Relaxed surfaces of NbSi2 (Fddd)

Miller indices refer to the conventional cell with roughly a = 8.3 Å, b = 4.8 Å, c = 8.8 Å. A slab's termination, or an adsorbate's site, needn't be the most stable one. Unless it was free, the lattice is the bulk crystal's, which may come from another functional.

A (001) slab (4 Nb and 8 Si atoms), relaxed in RPBE:
12
Lattice="4.8362 0 0 2.4181 4.278 0 0 0 21.3188" pbc="T T F"
Si 2.46 1.412 7.327
Si 4.794 2.866 7.327
Nb 0 0 7.411
Si 1.214 0.813 9.513
Si 6.04 3.465 9.513
Nb 3.627 2.139 9.609
Nb 2.418 0 11.71
Si 4.831 1.326 11.805
Si 2.423 2.952 11.805
Nb 1.209 2.139 13.907
Si 3.585 0.727 13.992
Si 3.669 3.551 13.992

A (001) slab with H added as an adsorbate (1 H, 12 Nb and 24 Si atoms), relaxed in RPBE with the first 18 atoms held:
37
Lattice="7.2543 4.278 0 -7.2543 4.278 0 0 0 21.3188" pbc="T T F"
Si -2.376 1.412 6.077
Si -0.042 2.866 6.077
Si 4.794 2.866 6.077
Si -4.794 5.69 6.077
Si 0.042 5.69 6.077
Si 2.376 7.144 6.077
Nb 0 0 6.161
Nb -2.418 4.278 6.161
Nb 2.418 4.278 6.161
Si 1.214 0.813 8.263
Si -3.632 3.465 8.263
Si 1.204 3.465 8.263
Si -1.204 5.091 8.263
Si 3.632 5.091 8.263
Si -1.214 7.743 8.263
Nb -1.209 2.139 8.359
Nb 3.627 2.139 8.359
Nb 1.209 6.417 8.359
Si 0.016 1.314 10.486
Si 2.402 2.96 10.513
Nb -4.845 4.274 10.456
Nb 0.007 4.288 10.457
Nb 4.836 4.265 10.523
Si -0.004 7.226 10.535
Si -2.39 2.971 10.575
Si -2.445 5.594 10.565
Si 2.431 5.598 10.55
Nb 1.186 2.099 12.605
Nb -1.15 6.363 12.639
Si -1.213 0.85 12.717
Nb -3.659 2.172 12.67
Si 3.646 3.168 12.706
Si 1.235 4.999 12.742
Si 1.214 7.776 12.719
Si -1.036 3.638 12.782
Si -3.734 4.86 12.804
H 4.943 5.47 13.89

A (001) slab with H added as an adsorbate (1 H, 12 Nb and 24 Si atoms), relaxed in RPBE with the first 18 atoms held:
37
Lattice="7.2543 4.278 0 -7.2543 4.278 0 0 0 21.3188" pbc="T T F"
Si -2.376 1.412 6.077
Si -0.042 2.866 6.077
Si 4.794 2.866 6.077
Si -4.794 5.69 6.077
Si 0.042 5.69 6.077
Si 2.376 7.144 6.077
Nb 0 0 6.161
Nb -2.418 4.278 6.161
Nb 2.418 4.278 6.161
Si 1.214 0.813 8.263
Si -3.632 3.465 8.263
Si 1.204 3.465 8.263
Si -1.204 5.091 8.263
Si 3.632 5.091 8.263
Si -1.214 7.743 8.263
Nb -1.209 2.139 8.359
Nb 3.627 2.139 8.359
Nb 1.209 6.417 8.359
Si 0.042 1.346 10.539
Si -2.402 2.949 10.545
Si 2.373 2.929 10.538
Nb -4.843 4.279 10.467
Nb 0.002 4.27 10.462
Nb 4.835 4.274 10.497
Si -2.44 5.599 10.542
Si 2.409 5.59 10.541
Si 0.006 7.24 10.541
Nb -3.629 2.14 12.624
Nb -1.209 6.404 12.618
Si -1.151 0.823 12.677
Si 3.563 3.458 12.677
Si 1.164 5.074 12.733
Si 1.246 7.744 12.738
Nb 1.202 2.147 12.822
Si -1.218 3.648 12.753
Si -3.619 4.902 12.756
H 1.182 2.163 14.64

A (001) slab (12 Nb and 24 Si atoms), relaxed in RPBE with the first 18 atoms held:
36
Lattice="7.2543 4.278 0 -7.2543 4.278 0 0 0 21.3188" pbc="T T F"
Si -2.376 1.412 6.077
Si -0.042 2.866 6.077
Si 4.794 2.866 6.077
Si -4.794 5.69 6.077
Si 0.042 5.69 6.077
Si 2.376 7.144 6.077
Nb 0 0 6.161
Nb -2.418 4.278 6.161
Nb 2.418 4.278 6.161
Si 1.214 0.813 8.263
Si -3.632 3.465 8.263
Si 1.204 3.465 8.263
Si -1.204 5.091 8.263
Si 3.632 5.091 8.263
Si -1.214 7.743 8.263
Nb -1.209 2.139 8.359
Nb 3.627 2.139 8.359
Nb 1.209 6.417 8.359
Si 0.003 1.306 10.515
Si 2.413 2.975 10.512
Nb -4.837 4.261 10.47
Nb 0.001 4.293 10.47
Nb 4.836 4.278 10.498
Si 2.426 5.598 10.527
Si -0.009 7.234 10.524
Si -2.388 2.956 10.577
Si -2.446 5.6 10.573
Nb 1.206 2.142 12.614
Nb -1.146 6.385 12.639
Nb 3.564 6.452 12.639
Si -1.259 1.068 12.703
Si 3.68 3.167 12.699
Si 1.285 4.965 12.719
Si 1.121 7.873 12.717
Si -1.004 3.699 12.863
Si -3.86 4.835 12.88
